Relaxed point defects in SrBaCu4Te4 (P21/m)

Each is one defect in a periodic cell, named by the atoms that it adds and removes. Nearby atoms may have rearranged, and its site needn't be the most stable one. Unless it was free, the lattice is the bulk crystal's, which may come from another functional.

One interstitial H atom (Ba6Cu24HSr6Te24, charge +1), relaxed in HSE06:
61
Lattice="-10.149 0 -0.0053 0.0535 0 -11.3485 0 -13.1284 0" pbc="T T T"
Te -6.727 -12.001 -10.994
Cu -9.388 -12.048 -10.911
Cu -9.381 -7.662 -10.861
Te -6.699 -7.643 -10.943
Cu -9.376 -3.302 -10.872
Te -6.694 -3.234 -10.94
Cu -5.619 -5.433 -10.152
Cu -5.617 -9.833 -10.124
Cu -5.618 -1.024 -10.125
Te -9.815 -9.859 -9.354
Te -9.833 -5.476 -9.366
Te -9.815 -1.103 -9.367
Ba -2.535 -7.668 -9.277
Ba -2.536 -3.316 -9.279
Ba -2.482 -12.054 -9.247
Sr -7.571 -12.054 -7.819
Sr -7.59 -7.633 -7.81
Sr -7.591 -3.331 -7.803
Te -4.876 -5.477 -7.652
Te -4.824 -9.876 -7.63
Te -4.824 -1.076 -7.632
Cu -0.568 -9.761 -6.864
Cu -0.563 -5.426 -6.863
Cu -0.568 -1.115 -6.878
Cu -4.344 -12.04 -6.16
Cu -4.37 -7.657 -6.221
Cu -4.375 -3.293 -6.225
Te -1.708 -7.613 -5.985
Te -1.714 -3.264 -5.985
Te -1.562 -12.012 -5.882
Te -8.375 -9.833 -5.422
Te -8.387 -5.507 -5.372
Te -8.389 -1.161 -5.418
Cu -5.726 -9.806 -5.14
Cu -5.728 -5.463 -5.142
Cu -5.736 -1.116 -5.147
Cu -9.535 -7.69 -4.511
Cu -9.535 -3.343 -4.519
Cu -9.467 -12.05 -4.428
Te -5.308 -12.028 -3.735
Te -5.227 -7.642 -3.699
Te -5.231 -3.282 -3.704
H -8.186 -12.032 -3.581
Sr -2.543 -9.771 -3.572
Sr -2.497 -5.453 -3.591
Sr -2.542 -1.139 -3.572
Ba -7.583 -9.798 -2.092
Ba -7.552 -5.454 -2.074
Ba -7.589 -1.104 -2.096
Te -0.42 -12.017 -1.966
Te -0.266 -7.645 -2.005
Te -0.266 -3.279 -2.01
Cu -4.496 -12.086 -1.256
Cu -4.468 -7.723 -1.205
Cu -4.467 -3.311 -1.211
Cu -0.723 -9.785 -0.462
Cu -0.712 -5.457 -0.506
Cu -0.719 -1.12 -0.488
Te -3.385 -9.909 -0.392
Te -3.381 -5.506 -0.424
Te -3.383 -1.109 -0.391

One interstitial H atom (Ba6Cu24HSr6Te24, atomic moments summing to 0.7 μB), relaxed in HSE06:
61
Lattice="-10.149 0 -0.0053 0.0535 0 -11.3485 0 -13.1284 0" pbc="T T T"
Te -6.68 -11.993 -10.998
Te -6.711 -7.621 -10.98
Te -6.68 -3.248 -10.999
Cu -9.348 -11.99 -10.948
Cu -9.38 -7.666 -10.908
Cu -9.348 -3.34 -10.947
Cu -5.61 -9.791 -10.168
Cu -5.612 -5.43 -10.169
Cu -5.611 -1.047 -10.154
Te -9.639 -1.099 -9.464
Te -9.816 -9.845 -9.379
Te -9.816 -5.481 -9.381
Ba -2.512 -12.062 -9.273
Ba -2.524 -7.673 -9.298
Ba -2.513 -3.293 -9.267
H -2.159 -1.106 -7.986
Sr -7.581 -12.028 -7.813
Sr -7.587 -7.67 -7.808
Sr -7.576 -3.311 -7.813
Te -4.859 -9.848 -7.679
Te -4.863 -5.482 -7.681
Te -4.927 -1.098 -7.647
Cu -0.821 -1.089 -7.137
Cu -0.563 -9.803 -6.872
Cu -0.562 -5.444 -6.877
Cu -4.36 -12.038 -6.241
Cu -4.362 -7.663 -6.247
Cu -4.369 -3.292 -6.244
Te -1.701 -11.981 -5.965
Te -1.699 -7.63 -6.008
Te -1.715 -3.303 -5.955
Te -8.531 -1.117 -5.47
Te -8.37 -9.863 -5.412
Te -8.373 -5.504 -5.412
Cu -5.711 -9.841 -5.165
Cu -5.714 -5.46 -5.166
Cu -5.848 -1.087 -5.182
Cu -9.515 -12.022 -4.512
Cu -9.512 -7.694 -4.541
Cu -9.517 -3.355 -4.518
Te -5.245 -12.046 -3.74
Te -5.209 -7.65 -3.731
Te -5.246 -3.257 -3.739
Sr -2.501 -9.815 -3.603
Sr -2.502 -5.479 -3.591
Sr -2.506 -1.081 -3.597
Ba -7.54 -9.821 -2.119
Ba -7.543 -5.451 -2.123
Ba -7.587 -1.074 -2.134
Te -0.267 -12.013 -2.036
Te -0.248 -7.649 -2.043
Te -0.263 -3.282 -2.038
Cu -4.461 -12.089 -1.244
Cu -4.463 -7.696 -1.227
Cu -4.462 -3.315 -1.243
Cu -0.694 -9.819 -0.53
Cu -0.693 -5.47 -0.533
Cu -0.678 -1.077 -0.514
Te -3.365 -9.883 -0.44
Te -3.362 -5.498 -0.432
Te -3.344 -1.127 -0.415

One interstitial H atom (Ba6Cu24HSr6Te24, charge -1), relaxed in HSE06:
61
Lattice="-10.149 0 -0.0053 0.0535 0 -11.3485 0 -13.1284 0" pbc="T T T"
Te -6.708 -7.626 -10.954
Cu -9.372 -12.073 -10.851
Te -6.681 -12.054 -10.921
Cu -9.385 -7.662 -10.874
Te -6.69 -3.216 -10.938
Cu -9.374 -3.264 -10.842
Cu -5.635 -9.822 -10.162
Cu -5.631 -5.412 -10.16
Cu -6.266 -1.076 -9.515
Te -9.847 -9.844 -9.378
Te -9.844 -5.483 -9.368
Te -10.093 -1.098 -9.449
Ba -2.605 -12.07 -9.328
Ba -2.533 -7.674 -9.28
Ba -2.59 -3.283 -9.326
H -7.526 -1.101 -8.493
Sr -7.716 -12.09 -7.772
Sr -7.61 -7.675 -7.782
Sr -7.678 -3.259 -7.78
Te -4.888 -9.841 -7.672
Te -4.881 -5.488 -7.67
Te -4.555 -1.103 -7.57
Cu -0.538 -9.763 -6.865
Cu -0.541 -5.469 -6.861
Cu -0.538 -1.048 -6.866
Cu -4.331 -11.978 -6.22
Cu -4.37 -7.666 -6.245
Cu -4.324 -3.354 -6.215
Te -1.644 -11.968 -6.014
Te -1.707 -7.625 -5.983
Te -1.639 -3.278 -6.007
Te -8.361 -9.859 -5.365
Te -8.353 -5.527 -5.373
Te -8.362 -1.135 -5.351
Cu -5.696 -1.091 -5.224
Cu -5.707 -9.821 -5.141
Cu -5.702 -5.477 -5.139
Cu -9.496 -12.068 -4.525
Cu -9.506 -7.7 -4.507
Cu -9.496 -3.354 -4.517
Te -5.197 -12.018 -3.732
Te -5.183 -7.65 -3.71
Te -5.194 -3.283 -3.725
Sr -2.461 -9.843 -3.608
Sr -2.459 -5.431 -3.601
Sr -2.462 -1.074 -3.648
Ba -7.519 -9.845 -2.072
Ba -7.524 -5.435 -2.08
Ba -7.498 -1.075 -2.075
Te -0.207 -11.999 -2.03
Te -0.233 -7.638 -2.018
Te -0.21 -3.279 -2.023
Cu -4.502 -12.053 -1.223
Cu -4.469 -7.695 -1.211
Cu -4.501 -3.337 -1.214
Cu -0.81 -1.06 -0.632
Cu -0.683 -9.826 -0.537
Cu -0.682 -5.438 -0.526
Te -3.412 -1.12 -0.523
Te -3.357 -9.865 -0.443
Te -3.357 -5.508 -0.436
